Relaxed surfaces of MgHg2Se3 (Imm2)

Miller indices refer to the conventional cell with roughly a = 4.4 Å, b = 13.1 Å, c = 6.2 Å. A slab's termination, or an adsorbate's site, needn't be the most stable one. Unless it was free, the lattice is the bulk crystal's, which may come from another functional.

A (130) slab (20 Hg, 10 Mg and 30 Se atoms), relaxed in r2SCAN+rVV10:
60
Lattice="6.0409 0 0 0 18.2481 0 0 0 29.5447" pbc="T T F"
Hg 5.992 15.245 8.427
Se 1.296 4.764 8.546
Hg 0.026 9.103 8.496
Se 4.775 1.334 8.608
Se 1.807 10.786 8.637
Se 4.32 13.452 8.552
Se 4.313 7.408 8.716
Se 1.652 16.993 8.658
Hg 3.009 3.035 9.068
Mg 6.02 3.11 9.925
Hg 2.985 15.196 10.128
Mg 3.048 9.118 10.209
Hg 0.06 12.193 10.152
Mg 0.017 18.16 10.343
Hg 0.007 6.273 10.474
Se 1.498 1.613 11.586
Se 4.488 4.406 11.657
Se 4.572 10.582 11.684
Se 1.477 13.739 11.796
Se 4.594 16.628 11.766
Se 1.685 7.703 11.868
Mg 3.084 5.972 13.142
Hg 3.04 0.022 13.152
Hg 3.09 12.154 13.188
Mg 6.004 15.158 13.306
Hg 0.008 2.97 13.367
Hg 0.025 9.211 13.397
Se 1.63 4.572 14.73
Se 4.565 7.435 14.669
Se 1.449 16.724 14.686
Se 4.65 13.622 14.814
Se 4.47 1.47 14.858
Se 1.544 10.759 14.876
Hg 3.046 8.983 16.148
Mg 2.984 3.036 16.239
Hg 3.029 15.224 16.178
Hg 0.07 6.04 16.356
Mg 0.064 12.222 16.403
Hg 0.02 18.172 16.393
Se 4.498 4.455 17.749
Se 4.706 10.491 17.676
Se 1.574 1.566 17.779
Se 1.552 7.612 17.861
Se 1.467 13.788 17.888
Se 4.519 16.582 17.959
Hg 3.027 11.921 19.07
Mg 3.038 0.034 19.202
Mg 0.027 9.076 19.336
Hg 6.005 2.999 19.416
Hg 3.08 6.001 19.393
Mg 3 15.084 19.619
Hg 6.029 15.159 20.477
Se 1.293 10.786 20.829
Se 4.673 1.201 20.886
Se 4.827 7.408 20.907
Se 1.754 16.861 20.937
Se 1.299 4.742 20.993
Hg 3.046 9.091 21.049
Se 4.316 13.43 20.999
Hg 2.971 2.949 21.117

A (132) slab (10 Hg, 5 Mg and 15 Se atoms), relaxed in r2SCAN+rVV10 with the first 6 atoms held:
30
Lattice="7.4265 0 0 -0.0489 10.5322 0 0 0 23.023" pbc="T T F"
Se 2.402 6.155 11.446
Mg 0.003 0.004 11.486
Hg 2.436 3.494 11.504
Hg 4.918 7.005 11.517
Se 4.967 9.666 11.507
Se 7.365 2.563 11.577
Se 7.398 2.643 6.982
Se 4.804 9.638 6.955
Se 2.264 6.133 7.142
Hg 7.088 0.17 7.716
Mg 2.136 3.7 7.738
Hg 4.537 7.179 7.773
Hg 6.288 3.393 9.236
Hg 3.748 10.432 9.232
Se 3.721 2.585 9.336
Mg 1.209 7.013 9.285
Se 6.249 6.078 9.401
Se 1.197 9.576 9.46
Se 3.797 2.599 13.618
Se 1.189 9.656 13.552
Mg 6.2 3.513 13.697
Se 6.184 6.076 13.687
Hg 1.311 6.987 13.776
Hg 3.732 10.444 13.812
Hg 7.053 0.289 15.25
Hg 2.124 3.762 15.238
Mg 4.627 7.225 15.282
Se 7.264 2.77 15.914
Se 2.431 6.231 16.016
Se 4.832 9.618 16.039

A (100) slab (10 Hg, 5 Mg and 15 Se atoms), relaxed in r2SCAN+rVV10:
30
Lattice="6.0409 0 0 0 12.8651 0 0 0 22.9477" pbc="T T F"
Se 1.512 2.092 6.906
Se 1.512 10.773 6.906
Se 1.662 6.433 7.058
Mg 0.313 0 7.634
Hg 0.37 4.295 7.709
Hg 0.37 8.57 7.709
Hg 2.842 2.104 9.162
Hg 2.842 10.761 9.162
Se 4.522 0 9.346
Se 4.382 4.304 9.345
Mg 2.939 6.433 9.279
Se 4.382 8.561 9.345
Mg 5.923 0 11.474
Se 1.446 2.057 11.474
Hg 5.998 4.263 11.474
Se 1.545 6.433 11.474
Hg 5.998 8.602 11.474
Se 1.446 10.808 11.474
Se 4.522 0 13.601
Se 4.382 4.304 13.603
Se 4.382 8.561 13.603
Mg 2.939 6.433 13.668
Hg 2.842 2.104 13.786
Hg 2.842 10.761 13.786
Hg 0.37 4.295 15.239
Hg 0.37 8.57 15.239
Mg 0.313 0 15.314
Se 1.662 6.433 15.89
Se 1.512 2.092 16.042
Se 1.512 10.773 16.042
